Relaxed structures: I4/mcm Ta2Ni(101) on Fm-3m TaN(100)

4 cells of Ta2Ni(101) on 10 of TaN(100), with [010] along [011]; the film is strained by +0.6% and −1.0% in the plane and +0.2% along its normal. The learned potential PET-MAD placed the film on the substrate, for up to three pairs of terminations. DFT then relaxed up to 6 Å on each side of the interface, with the rest of the substrate held and the rest of the film rigid, and the same atoms of each slab alone.

The interface (60 N, 28 Ni and 116 Ta atoms), relaxed in r2SCAN+rVV10:
204
Lattice="6.2063 0 0 0 15.5158 0 0 0 38.4" pbc="T T F"
N 2.826 3.003 6.642
N 5.929 3.003 6.642
N 2.826 6.106 6.642
N 5.929 6.106 6.642
N 2.826 9.209 6.642
N 5.929 9.209 6.642
N 2.826 12.312 6.642
N 5.929 12.312 6.642
N 2.826 15.415 6.642
N 5.929 15.415 6.642
Ta 1.272 1.448 7.003
Ta 4.376 1.448 7.003
Ta 1.272 4.551 7.003
Ta 4.376 4.551 7.003
Ta 1.272 7.654 7.003
Ta 4.376 7.654 7.003
Ta 1.272 10.757 7.003
Ta 4.376 10.757 7.003
Ta 1.272 13.86 7.003
Ta 4.376 13.86 7.003
Ta 2.865 3.025 8.928
Ta 5.969 3.025 8.928
Ta 2.865 6.128 8.928
Ta 5.969 6.128 8.928
Ta 2.865 9.231 8.928
Ta 5.969 9.231 8.928
Ta 2.865 12.334 8.928
Ta 5.969 12.334 8.928
Ta 2.865 15.437 8.928
Ta 5.969 15.437 8.928
N 1.314 1.476 9.18
N 4.418 1.476 9.18
N 1.314 4.58 9.18
N 4.418 4.58 9.18
N 1.314 7.683 9.18
N 4.418 7.683 9.18
N 1.314 10.786 9.18
N 4.418 10.786 9.18
N 1.314 13.889 9.18
N 4.418 13.889 9.18
N 2.802 3.011 11.183
N 5.905 3.011 11.183
N 2.802 6.114 11.183
N 5.905 6.114 11.183
N 2.802 9.217 11.183
N 5.905 9.217 11.183
N 2.802 12.32 11.183
N 5.905 12.32 11.183
N 2.802 15.423 11.183
N 5.905 15.423 11.183
Ta 1.259 1.462 11.394
Ta 4.362 1.462 11.394
Ta 1.259 4.565 11.394
Ta 4.362 4.565 11.394
Ta 1.259 7.668 11.394
Ta 4.362 7.668 11.394
Ta 1.259 10.771 11.394
Ta 4.362 10.771 11.394
Ta 1.259 13.874 11.394
Ta 4.362 13.874 11.394
Ta 2.867 2.95 13.414
Ta 5.767 3.11 13.381
Ta 5.758 5.986 13.393
Ta 2.663 6.205 13.358
Ta 2.599 9.088 13.389
Ta 5.938 9.263 13.426
Ta 5.779 12.236 13.438
Ta 6.156 15.486 13.423
N 4.183 10.57 13.519
N 1.349 10.923 13.456
Ta 2.995 12.39 13.451
N 1.221 13.696 13.528
N 4.506 14.067 13.483
Ta 2.75 15.464 13.464
N 4.415 1.372 13.642
N 1.242 4.529 13.617
N 1.017 7.554 13.638
N 4.32 7.681 13.608
N 1.234 1.639 13.683
N 4.156 4.604 13.667
Ta 1.094 10.689 15.532
N 5.784 3.115 15.609
N 2.662 6.082 15.575
N 2.79 9.245 15.594
Ta 4.438 10.811 15.608
Ta 4.216 13.886 15.59
N 2.787 0.1 15.706
N 2.86 2.954 15.71
N 5.886 6.027 15.667
N 5.782 9.123 15.652
N 2.786 12.216 15.703
N 5.938 12.435 15.657
Ta 1.41 13.903 15.688
Ta 1.251 4.441 15.844
Ta 4.282 7.603 15.839
Ta 1.195 7.655 15.799
N 5.969 15.369 15.77
Ta 4.485 1.429 15.899
Ta 1.16 1.592 15.948
Ta 4.219 4.628 15.88
N 1.288 10.812 17.58
N 4.361 10.625 17.725
N 4.338 13.668 17.695
Ta 2.806 6.318 17.785
Ta 2.651 9.116 17.799
N 1.285 13.798 17.822
Ta 5.987 3.054 17.869
Ta 5.873 6.364 17.864
Ta 6.071 9.161 17.863
Ta 2.938 15.287 17.909
N 4.265 1.647 17.97
N 4.33 4.671 18
N 1.23 4.774 17.956
Ta 5.869 12.238 17.972
N 1.292 1.318 18.079
N 4.358 7.829 18.169
Ta 2.819 12.144 18.219
Ta 5.76 15.288 18.223
Ta 2.522 3.168 18.51
N 1.22 7.625 18.807
Ta 4.293 10.079 19.895
Ta 4.479 1.781 20.038
Ta 1.354 5.693 19.981
Ta 1.289 13.651 19.98
Ni 3.74 7.437 20.058
Ni 0.497 11.086 20.146
Ta 1.378 1.138 20.243
Ta 4.47 4.875 20.2
Ni 0.397 3.39 20.347
Ni 3.553 15.056 20.327
Ta 1.447 8.714 20.619
Ta 4.543 12.836 20.582
Ta 2.596 3.45 21.707
Ta 5.608 7.285 21.84
Ta 2.525 11.283 21.771
Ta 5.724 15.17 21.78
Ni 0.383 4.939 22.138
Ni 3.555 8.851 22.074
Ni 0.384 12.708 22.123
Ni 3.449 1.067 22.172
Ta 2.569 6.476 22.399
Ta 5.653 10.35 22.418
Ta 5.614 2.585 22.532
Ta 2.521 14.223 22.509
Ta 1.399 1.083 23.707
Ta 4.498 4.976 23.656
Ta 1.436 8.832 23.671
Ta 4.508 12.7 23.703
Ni 3.518 2.58 24.02
Ni 0.444 6.447 24.017
Ni 3.541 10.321 23.995
Ni 0.422 14.197 24.017
Ta 1.419 4.061 24.329
Ta 4.524 0.183 24.364
Ta 4.512 7.94 24.364
Ta 1.423 11.807 24.369
Ta 5.648 2.526 25.582
Ta 2.544 6.405 25.582
Ta 5.648 10.284 25.582
Ta 2.544 14.163 25.582
Ni 0.429 0.149 25.924
Ni 3.532 4.028 25.924
Ni 0.429 7.907 25.924
Ni 3.532 11.786 25.924
Ta 2.55 1.649 26.272
Ta 5.653 5.528 26.272
Ta 2.55 9.406 26.272
Ta 5.653 13.286 26.272
Ta 4.528 0.139 27.459
Ta 1.425 4.018 27.459
Ta 4.528 7.897 27.459
Ta 1.425 11.776 27.459
Ni 0.437 1.641 27.82
Ni 3.54 5.52 27.82
Ni 0.437 9.399 27.82
Ni 3.54 13.278 27.82
Ta 4.504 3.132 28.157
Ta 1.4 7.011 28.157
Ta 4.504 10.89 28.157
Ta 1.4 14.769 28.157
Ta 2.548 1.599 29.378
Ta 5.651 5.478 29.378
Ta 2.548 9.357 29.378
Ta 5.651 13.236 29.378
Ni 0.421 3.137 29.692
Ni 3.525 7.016 29.692
Ni 0.421 10.895 29.692
Ni 3.525 14.774 29.692
Ta 5.645 0.765 30.049
Ta 2.541 4.644 30.049
Ta 5.645 8.523 30.049
Ta 2.541 12.402 30.049
Ta 4.486 3.129 31.144
Ta 1.383 7.008 31.144
Ta 4.486 10.886 31.144
Ta 1.383 14.765 31.144
Ni 3.454 0.783 31.615
Ni 0.351 4.662 31.615
Ni 3.454 8.541 31.615
Ni 0.351 12.42 31.615
Ta 1.439 2.351 31.756
Ta 4.543 6.23 31.756
Ta 1.439 10.109 31.756
Ta 4.543 13.988 31.756

The strained slab of I4/mcm Ta2Ni(101) alone (28 Ni and 56 Ta atoms), relaxed in r2SCAN+rVV10:
84
Lattice="6.2063 0 0 0 15.5158 0 0 0 25.6" pbc="T T F"
Ta 4.537 1.868 6.927
Ta 1.433 5.748 6.927
Ta 4.536 9.627 6.927
Ta 1.432 13.506 6.927
Ni 0.376 3.451 7.054
Ni 3.48 7.33 7.054
Ni 0.376 11.209 7.054
Ni 3.479 15.088 7.054
Ta 1.414 1.111 7.534
Ta 4.517 4.989 7.534
Ta 1.414 8.868 7.534
Ta 4.517 12.748 7.534
Ta 2.583 3.474 8.651
Ta 5.686 7.353 8.651
Ta 2.583 11.232 8.651
Ta 5.686 15.11 8.651
Ni 3.55 1.078 8.996
Ni 0.447 4.957 8.996
Ni 3.55 8.836 8.996
Ni 0.447 12.715 8.996
Ta 5.679 2.592 9.329
Ta 2.576 6.471 9.329
Ta 5.679 10.35 9.329
Ta 2.576 14.229 9.328
Ta 1.443 1.065 10.549
Ta 4.546 4.944 10.549
Ta 1.443 8.823 10.549
Ta 4.546 12.702 10.549
Ni 3.569 2.554 10.897
Ni 0.466 6.433 10.897
Ni 3.569 10.312 10.897
Ni 0.466 14.191 10.897
Ta 4.562 0.182 11.243
Ta 1.459 4.061 11.243
Ta 4.562 7.94 11.243
Ta 1.459 11.819 11.243
Ta 5.682 2.53 12.459
Ta 2.579 6.409 12.459
Ta 5.682 10.288 12.459
Ta 2.579 14.167 12.459
Ni 0.463 0.153 12.801
Ni 3.567 4.032 12.801
Ni 0.463 7.911 12.801
Ni 3.567 11.79 12.801
Ta 2.584 1.652 13.148
Ta 5.687 5.531 13.148
Ta 2.584 9.41 13.148
Ta 5.687 13.289 13.148
Ta 4.562 0.143 14.335
Ta 1.459 4.022 14.335
Ta 4.562 7.901 14.335
Ta 1.459 11.78 14.335
Ni 0.471 1.645 14.696
Ni 3.574 5.524 14.696
Ni 0.471 9.402 14.696
Ni 3.574 13.281 14.696
Ta 4.538 3.135 15.033
Ta 1.435 7.014 15.033
Ta 4.538 10.893 15.033
Ta 1.435 14.772 15.033
Ta 2.583 1.603 16.254
Ta 5.686 5.482 16.254
Ta 2.583 9.361 16.254
Ta 5.686 13.24 16.254
Ni 0.456 3.141 16.569
Ni 3.559 7.02 16.569
Ni 0.456 10.899 16.569
Ni 3.559 14.778 16.569
Ta 5.679 0.769 16.926
Ta 2.576 4.648 16.926
Ta 5.679 8.527 16.926
Ta 2.576 12.406 16.926
Ta 4.521 3.132 18.02
Ta 1.418 7.011 18.02
Ta 4.521 10.89 18.02
Ta 1.418 14.769 18.02
Ni 3.489 0.787 18.491
Ni 0.386 4.666 18.491
Ni 3.489 8.545 18.491
Ni 0.386 12.424 18.491
Ta 1.474 2.354 18.633
Ta 4.577 6.233 18.633
Ta 1.474 10.112 18.633
Ta 4.577 13.991 18.633

The interface (60 N, 28 Ni and 116 Ta atoms), relaxed in r2SCAN+rVV10:
204
Lattice="6.2063 0 0 0 15.5158 0 0 0 40.32" pbc="T T F"
N 2.826 3.003 7.382
N 5.929 3.003 7.382
N 2.826 6.106 7.382
N 5.929 6.106 7.382
N 2.826 9.209 7.382
N 5.929 9.209 7.382
N 2.826 12.312 7.382
N 5.929 12.312 7.382
N 2.826 15.415 7.382
N 5.929 15.415 7.382
Ta 1.272 1.448 7.744
Ta 4.376 1.448 7.744
Ta 1.272 4.551 7.744
Ta 4.376 4.551 7.744
Ta 1.272 7.654 7.744
Ta 4.376 7.654 7.744
Ta 1.272 10.757 7.744
Ta 4.376 10.757 7.744
Ta 1.272 13.86 7.744
Ta 4.376 13.86 7.744
Ta 2.865 3.025 9.669
Ta 5.969 3.025 9.669
Ta 2.865 6.128 9.669
Ta 5.969 6.128 9.669
Ta 2.865 9.231 9.669
Ta 5.969 9.231 9.669
Ta 2.865 12.334 9.669
Ta 5.969 12.334 9.669
Ta 2.865 15.437 9.669
Ta 5.969 15.437 9.669
N 1.314 1.476 9.92
N 4.418 1.476 9.92
N 1.314 4.58 9.92
N 4.418 4.58 9.92
N 1.314 7.683 9.92
N 4.418 7.683 9.92
N 1.314 10.786 9.92
N 4.418 10.786 9.92
N 1.314 13.889 9.92
N 4.418 13.889 9.92
N 2.802 3.011 11.924
N 5.905 3.011 11.924
N 2.802 6.114 11.924
N 5.905 6.114 11.924
N 2.802 9.217 11.924
N 5.905 9.217 11.924
N 2.802 12.32 11.924
N 5.905 12.32 11.924
N 2.802 15.423 11.924
N 5.905 15.423 11.924
Ta 1.259 1.462 12.135
Ta 4.362 1.462 12.135
Ta 1.259 4.565 12.135
Ta 4.362 4.565 12.135
Ta 1.259 7.668 12.135
Ta 4.362 7.668 12.135
Ta 1.259 10.771 12.135
Ta 4.362 10.771 12.135
Ta 1.259 13.874 12.135
Ta 4.362 13.874 12.135
Ta 2.975 2.874 14.091
Ta 5.795 15.36 14.131
N 1.219 1.432 14.226
Ta 6.044 3.167 14.171
Ta 6.11 5.953 14.166
Ta 2.855 6.26 14.21
N 4.661 7.461 14.232
N 1.145 7.783 14.25
Ta 2.928 9.109 14.205
Ta 5.762 9.32 14.158
N 1.346 10.546 14.221
Ta 5.961 12.287 14.2
Ta 2.575 12.355 14.152
Ta 2.932 15.513 14.166
N 1.617 4.491 14.251
N 4.339 4.608 14.309
N 4.202 10.925 14.331
N 4.292 13.729 14.279
N 4.564 1.523 14.4
N 1.248 14.038 14.371
N 2.931 3.099 16.345
Ta 4.319 7.791 16.29
Ta 1.143 10.921 16.278
N 6.027 15.502 16.346
Ta 1.334 1.605 16.368
N 5.944 2.988 16.39
Ta 1.239 4.554 16.366
Ta 1.407 7.597 16.366
N 6.013 9.174 16.395
N 2.836 12.323 16.422
Ta 4.365 14.018 16.389
N 2.73 15.426 16.411
Ta 4.566 4.542 16.503
N 2.941 6.075 16.487
N 5.945 6.189 16.453
N 2.698 9.289 16.492
Ta 4.341 10.656 16.499
N 5.73 12.332 16.457
Ta 4.392 1.448 16.634
Ta 1.166 13.804 16.584
N 1.246 1.469 18.355
N 1.416 4.699 18.388
N 4.437 7.608 18.428
N 1.263 10.703 18.397
Ta 2.851 2.947 18.545
N 1.266 7.646 18.51
N 4.237 13.863 18.47
Ta 5.725 15.418 18.513
N 4.376 4.565 18.596
Ta 5.909 9.255 18.618
N 4.312 10.873 18.581
Ta 2.957 0.182 18.676
Ta 2.561 12.381 18.652
Ta 5.976 12.432 18.708
N 1.275 14.136 18.698
N 4.628 1.671 18.847
Ta 5.967 6.008 18.817
Ta 2.862 9.151 18.811
Ta 2.915 6.157 18.876
Ta 0.325 2.009 20.075
Ni 1.343 4.42 20.272
Ni 1.202 10.692 20.282
Ni 3.961 13.721 20.301
Ni 4.621 7.979 20.366
Ta 4.473 3.875 20.588
Ta 1.302 7.537 20.689
Ta 4.487 10.977 20.679
Ta 1.362 14.742 20.748
Ta 2.599 1.827 21.832
Ta 5.702 5.82 21.933
Ta 2.625 9.54 22.029
Ta 5.678 13.336 22.028
Ni 0.427 3.361 22.211
Ni 3.556 15.016 22.203
Ni 3.497 7.166 22.273
Ta 2.566 12.566 22.346
Ta 2.505 4.924 22.45
Ni 0.425 11.075 22.379
Ta 5.685 0.893 22.548
Ta 5.657 8.797 22.489
Ta 4.542 3.37 23.723
Ta 1.398 7.26 23.804
Ta 4.485 11.134 23.79
Ta 1.495 14.958 23.777
Ni 3.557 1.008 24.085
Ni 0.466 4.867 24.119
Ni 3.591 8.708 24.161
Ni 0.487 12.595 24.178
Ta 1.425 2.483 24.413
Ta 4.536 6.343 24.517
Ta 1.444 10.225 24.545
Ta 4.533 14.124 24.484
Ta 5.67 0.959 25.645
Ta 2.562 4.811 25.669
Ta 5.664 8.697 25.694
Ta 2.567 12.602 25.672
Ni 3.552 2.443 26.032
Ni 0.449 6.322 26.032
Ni 3.552 10.201 26.032
Ni 0.449 14.08 26.032
Ta 2.57 0.063 26.38
Ta 5.673 3.942 26.38
Ta 2.57 7.821 26.38
Ta 5.673 11.7 26.38
Ta 1.438 2.421 27.594
Ta 4.542 6.3 27.594
Ta 1.438 10.179 27.594
Ta 4.542 14.058 27.594
Ni 0.454 0.051 27.93
Ni 3.558 3.93 27.93
Ni 0.454 7.809 27.93
Ni 3.558 11.688 27.93
Ta 4.537 1.544 28.264
Ta 1.434 5.423 28.264
Ta 4.537 9.302 28.264
Ta 1.434 13.181 28.264
Ta 2.572 0.026 29.464
Ta 5.675 3.905 29.464
Ta 2.572 7.784 29.464
Ta 5.675 11.663 29.464
Ni 0.44 1.533 29.843
Ni 3.543 5.412 29.843
Ni 0.44 9.291 29.843
Ni 3.543 13.17 29.843
Ta 2.593 3.033 30.143
Ta 5.696 6.912 30.143
Ta 2.593 10.791 30.143
Ta 5.696 14.67 30.143
Ta 4.589 1.556 31.479
Ta 1.485 5.435 31.479
Ta 4.589 9.314 31.479
Ta 1.485 13.193 31.479
Ni 0.473 3.039 31.739
Ni 3.576 6.918 31.739
Ni 0.473 10.797 31.739
Ni 3.576 14.676 31.739
Ta 1.529 0.62 31.976
Ta 4.632 4.499 31.976
Ta 1.529 8.378 31.976
Ta 4.632 12.257 31.976
Ta 2.559 3.05 32.944
Ta 5.662 6.929 32.944
Ta 2.559 10.808 32.944
Ta 5.662 14.687 32.944

The strained slab of I4/mcm Ta2Ni(101) alone (28 Ni and 56 Ta atoms), relaxed in r2SCAN+rVV10:
84
Lattice="6.2063 0 0 0 15.5158 0 0 0 25.6" pbc="T T F"
Ni 4.206 8.652 6.536
Ni 0.456 9.538 6.483
Ni 3.692 13.468 6.528
Ni 1.124 4.811 6.573
Ta 1.506 7.274 6.962
Ta 4.546 11.099 6.985
Ta 4.51 3.463 7.093
Ta 1.478 14.996 7.102
Ta 2.487 1.937 8.052
Ta 5.565 5.768 8.058
Ta 2.48 9.637 8.101
Ta 5.629 13.552 8.096
Ni 0.445 11.191 8.29
Ni 3.59 15.082 8.318
Ni 0.405 3.353 8.361
Ni 3.518 7.235 8.379
Ta 5.671 1.006 8.574
Ta 2.531 4.884 8.574
Ta 5.621 8.734 8.59
Ta 2.534 12.622 8.587
Ta 4.521 3.36 9.915
Ta 1.411 7.244 9.904
Ta 4.535 11.124 9.898
Ta 1.447 15.011 9.905
Ni 3.56 0.997 10.223
Ni 0.444 4.868 10.228
Ni 0.453 12.629 10.244
Ni 3.545 8.746 10.257
Ta 1.44 2.512 10.625
Ta 4.543 6.383 10.64
Ta 1.425 10.273 10.621
Ta 4.535 14.156 10.621
Ta 5.662 0.983 11.786
Ta 2.556 4.86 11.796
Ta 5.657 8.74 11.79
Ta 2.56 12.619 11.786
Ni 3.552 2.467 12.154
Ni 0.449 6.346 12.154
Ni 3.552 10.225 12.154
Ni 0.449 14.104 12.154
Ta 2.57 0.088 12.502
Ta 5.673 3.967 12.502
Ta 2.57 7.846 12.502
Ta 5.673 11.724 12.502
Ta 1.438 2.445 13.716
Ta 4.542 6.324 13.716
Ta 1.438 10.203 13.716
Ta 4.542 14.082 13.716
Ni 0.455 0.076 14.052
Ni 3.558 3.955 14.052
Ni 0.455 7.834 14.052
Ni 3.558 11.713 14.052
Ta 4.537 1.569 14.386
Ta 1.434 5.448 14.386
Ta 4.537 9.327 14.386
Ta 1.434 13.206 14.386
Ta 2.572 0.05 15.586
Ta 5.675 3.929 15.586
Ta 2.572 7.808 15.586
Ta 5.675 11.687 15.586
Ni 0.44 1.558 15.966
Ni 3.543 5.437 15.966
Ni 0.44 9.316 15.966
Ni 3.543 13.195 15.966
Ta 2.593 3.058 16.265
Ta 5.696 6.937 16.265
Ta 2.593 10.816 16.265
Ta 5.696 14.694 16.265
Ta 4.589 1.58 17.601
Ta 1.486 5.459 17.601
Ta 4.589 9.338 17.601
Ta 1.486 13.217 17.601
Ni 0.473 3.064 17.861
Ni 3.576 6.943 17.861
Ni 0.473 10.822 17.861
Ni 3.576 14.701 17.861
Ta 1.529 0.645 18.098
Ta 4.632 4.524 18.098
Ta 1.529 8.403 18.098
Ta 4.632 12.282 18.098
Ta 2.559 3.074 19.066
Ta 5.662 6.953 19.066
Ta 2.559 10.832 19.066
Ta 5.662 14.711 19.066

The interface (60 N, 28 Ni and 116 Ta atoms), relaxed in r2SCAN+rVV10:
204
Lattice="6.2063 0 0 0 15.5158 0 0 0 40.32" pbc="T T F"
N 2.826 3.003 7.341
N 5.929 3.003 7.341
N 2.826 6.106 7.341
N 5.929 6.106 7.341
N 2.826 9.209 7.341
N 5.929 9.209 7.341
N 2.826 12.312 7.341
N 5.929 12.312 7.341
N 2.826 15.415 7.341
N 5.929 15.415 7.341
Ta 1.272 1.448 7.702
Ta 4.376 1.448 7.702
Ta 1.272 4.551 7.702
Ta 4.376 4.551 7.702
Ta 1.272 7.654 7.702
Ta 4.376 7.654 7.702
Ta 1.272 10.757 7.702
Ta 4.376 10.757 7.702
Ta 1.272 13.86 7.702
Ta 4.376 13.86 7.702
Ta 2.865 3.025 9.628
Ta 5.969 3.025 9.628
Ta 2.865 6.128 9.628
Ta 5.969 6.128 9.628
Ta 2.865 9.231 9.628
Ta 5.969 9.231 9.628
Ta 2.865 12.334 9.628
Ta 5.969 12.334 9.628
Ta 2.865 15.437 9.628
Ta 5.969 15.437 9.628
N 1.314 1.476 9.879
N 4.418 1.476 9.879
N 1.314 4.58 9.879
N 4.418 4.58 9.879
N 1.314 7.683 9.879
N 4.418 7.683 9.879
N 1.314 10.786 9.879
N 4.418 10.786 9.879
N 1.314 13.889 9.879
N 4.418 13.889 9.879
N 2.802 3.011 11.883
N 5.905 3.011 11.883
N 2.802 6.114 11.883
N 5.905 6.114 11.883
N 2.802 9.217 11.883
N 5.905 9.217 11.883
N 2.802 12.32 11.883
N 5.905 12.32 11.883
N 2.802 15.423 11.883
N 5.905 15.423 11.883
Ta 1.259 1.462 12.094
Ta 4.362 1.462 12.094
Ta 1.259 4.565 12.094
Ta 4.362 4.565 12.094
Ta 1.259 7.668 12.094
Ta 4.362 7.668 12.094
Ta 1.259 10.771 12.094
Ta 4.362 10.771 12.094
Ta 1.259 13.874 12.094
Ta 4.362 13.874 12.094
Ta 3.005 -0.001 14.058
Ta 3.069 2.889 14.078
Ta 5.944 3.069 14.134
N 4.315 4.727 14.146
Ta 6.091 6.035 14.138
Ta 2.671 6.2 14.149
Ta 5.709 9.291 14.116
Ta 2.803 12.291 14.098
Ta 6.093 12.435 14.097
Ta 6.106 15.305 14.084
N 1.487 4.381 14.204
N 4.44 7.499 14.211
N 1.152 7.87 14.167
Ta 2.914 9.267 14.155
N 4.646 1.361 14.335
N 1.348 1.488 14.291
N 1.252 10.7 14.328
N 4.421 13.854 14.343
N 4.418 10.966 14.381
N 1.497 13.93 14.389
Ta 4.575 4.489 16.215
N 2.879 3.042 16.267
Ta 1.235 4.621 16.276
Ta 1.44 7.659 16.266
Ta 4.249 7.687 16.345
N 3.009 15.437 16.318
N 5.973 15.357 16.348
N 6.109 2.938 16.377
N 2.894 5.998 16.387
N 5.941 6.226 16.36
N 5.903 9.123 16.396
N 2.868 9.414 16.394
N 6.061 12.477 16.393
Ta 1.401 1.383 16.521
Ta 4.495 1.478 16.497
N 2.817 12.277 16.475
Ta 1.139 10.747 16.561
Ta 4.533 10.858 16.625
Ta 4.38 13.819 16.588
Ta 1.436 13.995 16.606
N 4.419 4.61 18.308
Ta 3.053 2.949 18.428
N 1.356 4.46 18.395
N 1.295 7.452 18.386
N 4.421 7.601 18.425
Ta 6.032 0.189 18.525
Ta 2.914 0.158 18.594
Ta 5.821 2.933 18.607
Ta 2.72 9.049 18.591
N 1.341 10.902 18.61
Ta 5.986 5.971 18.74
Ta 6.129 9.084 18.703
N 4.413 10.584 18.71
Ta 5.805 12.348 18.698
N 1.335 13.98 18.694
N 4.477 14.111 18.702
N 1.334 1.662 18.765
Ta 2.825 6.047 18.85
Ta 3.052 12.427 18.775
N 4.405 1.48 19.495
Ta 1.519 4.03 20.478
Ta 4.502 7.605 20.522
Ta 1.551 10.955 20.639
Ta 4.664 14.767 20.677
Ta 4.197 10.385 20.798
Ta 1.106 13.994 20.785
Ta 3.728 2.301 21.273
Ta 0.628 6.475 21.405
Ni 2.372 8.277 21.499
Ni 5.636 12.203 21.498
Ni 5.507 4.054 21.579
Ni 2.506 0.201 21.693
Ta 0.381 1.581 22.006
Ta 3.378 5.536 21.974
Ta 0.126 9.347 22.18
Ta 3.284 13.05 22.188
Ta 1.431 4.053 23.299
Ta 4.412 7.939 23.312
Ta 4.504 0.281 23.358
Ta 1.219 11.87 23.364
Ni 5.558 5.6 23.523
Ni 2.39 9.601 23.452
Ni 5.453 13.457 23.512
Ni 2.418 1.719 23.578
Ta 4.57 3.232 23.899
Ta 1.476 7.171 23.933
Ta 4.513 10.983 23.906
Ta 1.395 14.84 23.853
Ta 0.304 1.698 25.106
Ta 3.401 5.584 25.098
Ta 0.26 9.483 25.146
Ta 3.375 13.344 25.144
Ni 2.411 3.21 25.485
Ni 5.5 7.073 25.481
Ni 2.384 10.956 25.486
Ni 5.5 14.84 25.496
Ta 3.358 0.831 25.83
Ta 0.255 4.71 25.83
Ta 3.358 8.589 25.83
Ta 0.255 12.468 25.83
Ta 4.488 3.184 27.046
Ta 1.385 7.063 27.046
Ta 4.488 10.942 27.046
Ta 1.385 14.821 27.046
Ni 5.476 0.807 27.388
Ni 2.372 4.686 27.388
Ni 5.476 8.565 27.388
Ni 2.372 12.444 27.388
Ta 1.39 2.306 27.736
Ta 4.493 6.185 27.736
Ta 1.39 10.064 27.736
Ta 4.493 13.943 27.736
Ta 3.354 0.789 28.92
Ta 0.251 4.668 28.92
Ta 3.354 8.547 28.92
Ta 0.251 12.426 28.92
Ni 5.486 2.305 29.286
Ni 2.383 6.184 29.286
Ni 5.486 10.063 29.286
Ni 2.383 13.942 29.286
Ta 3.356 3.804 29.607
Ta 0.252 7.683 29.607
Ta 3.356 11.562 29.607
Ta 0.252 15.441 29.607
Ta 1.346 2.337 30.934
Ta 4.449 6.216 30.934
Ta 1.346 10.095 30.934
Ta 4.449 13.974 30.934
Ni 5.471 3.784 31.199
Ni 2.368 7.663 31.199
Ni 5.471 11.542 31.199
Ni 2.368 15.42 31.199
Ta 4.452 1.407 31.435
Ta 1.349 5.286 31.435
Ta 4.452 9.165 31.435
Ta 1.349 13.043 31.435
Ta 3.403 3.843 32.483
Ta 0.299 7.722 32.483
Ta 3.403 11.601 32.483
Ta 0.299 15.48 32.483
Ni 2.469 1.547 32.982
Ni 5.572 5.426 32.982
Ni 2.469 9.305 32.982
Ni 5.572 13.184 32.982

The strained slab of I4/mcm Ta2Ni(101) alone (28 Ni and 56 Ta atoms), relaxed in r2SCAN+rVV10:
84
Lattice="6.2063 0 0 0 15.5158 0 0 0 25.6" pbc="T T F"
Ta 4.5 0.343 6.539
Ta 1.397 4.222 6.538
Ta 4.5 8.101 6.538
Ta 1.397 11.98 6.538
Ta 3.456 2.751 7.503
Ta 0.353 6.63 7.503
Ta 3.456 10.509 7.503
Ta 0.353 14.388 7.503
Ni 2.399 0.34 7.721
Ni 5.503 4.219 7.721
Ni 2.399 8.098 7.721
Ni 5.503 11.977 7.721
Ta 0.305 1.824 7.968
Ta 3.408 5.702 7.968
Ta 0.305 9.581 7.968
Ta 3.408 13.46 7.969
Ta 4.532 0.305 9.308
Ta 1.429 4.184 9.308
Ta 4.532 8.063 9.308
Ta 1.429 11.942 9.308
Ni 2.392 1.808 9.634
Ni 5.495 5.687 9.634
Ni 2.392 9.566 9.634
Ni 5.495 13.445 9.634
Ta 4.516 3.334 10.025
Ta 1.413 7.213 10.025
Ta 4.516 11.092 10.025
Ta 1.413 14.971 10.025
Ta 0.296 1.803 11.196
Ta 3.399 5.682 11.196
Ta 0.296 9.561 11.196
Ta 3.399 13.44 11.196
Ni 2.401 3.286 11.55
Ni 5.504 7.165 11.55
Ni 2.401 11.044 11.55
Ni 5.504 14.923 11.55
Ta 3.385 0.903 11.899
Ta 0.282 4.782 11.899
Ta 3.385 8.661 11.899
Ta 0.282 12.54 11.899
Ta 4.515 3.257 13.115
Ta 1.412 7.136 13.115
Ta 4.515 11.015 13.115
Ta 1.412 14.894 13.115
Ni 5.503 0.88 13.457
Ni 2.4 4.759 13.457
Ni 5.503 8.637 13.457
Ni 2.4 12.517 13.457
Ta 1.417 2.379 13.804
Ta 4.52 6.258 13.804
Ta 1.417 10.137 13.804
Ta 4.52 14.016 13.804
Ta 3.382 0.862 14.989
Ta 0.279 4.741 14.989
Ta 3.382 8.62 14.989
Ta 0.279 12.499 14.989
Ni 5.513 2.377 15.355
Ni 2.41 6.256 15.355
Ni 5.513 10.135 15.355
Ni 2.41 14.014 15.355
Ta 3.383 3.877 15.676
Ta 0.28 7.756 15.676
Ta 3.383 11.635 15.676
Ta 0.28 15.514 15.676
Ta 1.373 2.41 17.003
Ta 4.476 6.289 17.003
Ta 1.373 10.168 17.003
Ta 4.476 14.047 17.003
Ni 5.498 3.856 17.267
Ni 2.395 7.735 17.267
Ni 5.498 11.614 17.267
Ni 2.395 15.493 17.267
Ta 4.479 1.479 17.503
Ta 1.376 5.358 17.503
Ta 4.479 9.237 17.503
Ta 1.376 13.116 17.503
Ta 0.327 0.037 18.552
Ta 3.43 3.916 18.552
Ta 0.327 7.795 18.552
Ta 3.43 11.674 18.552
Ni 2.496 1.619 19.051
Ni 5.599 5.498 19.051
Ni 2.496 9.377 19.051
Ni 5.599 13.256 19.051
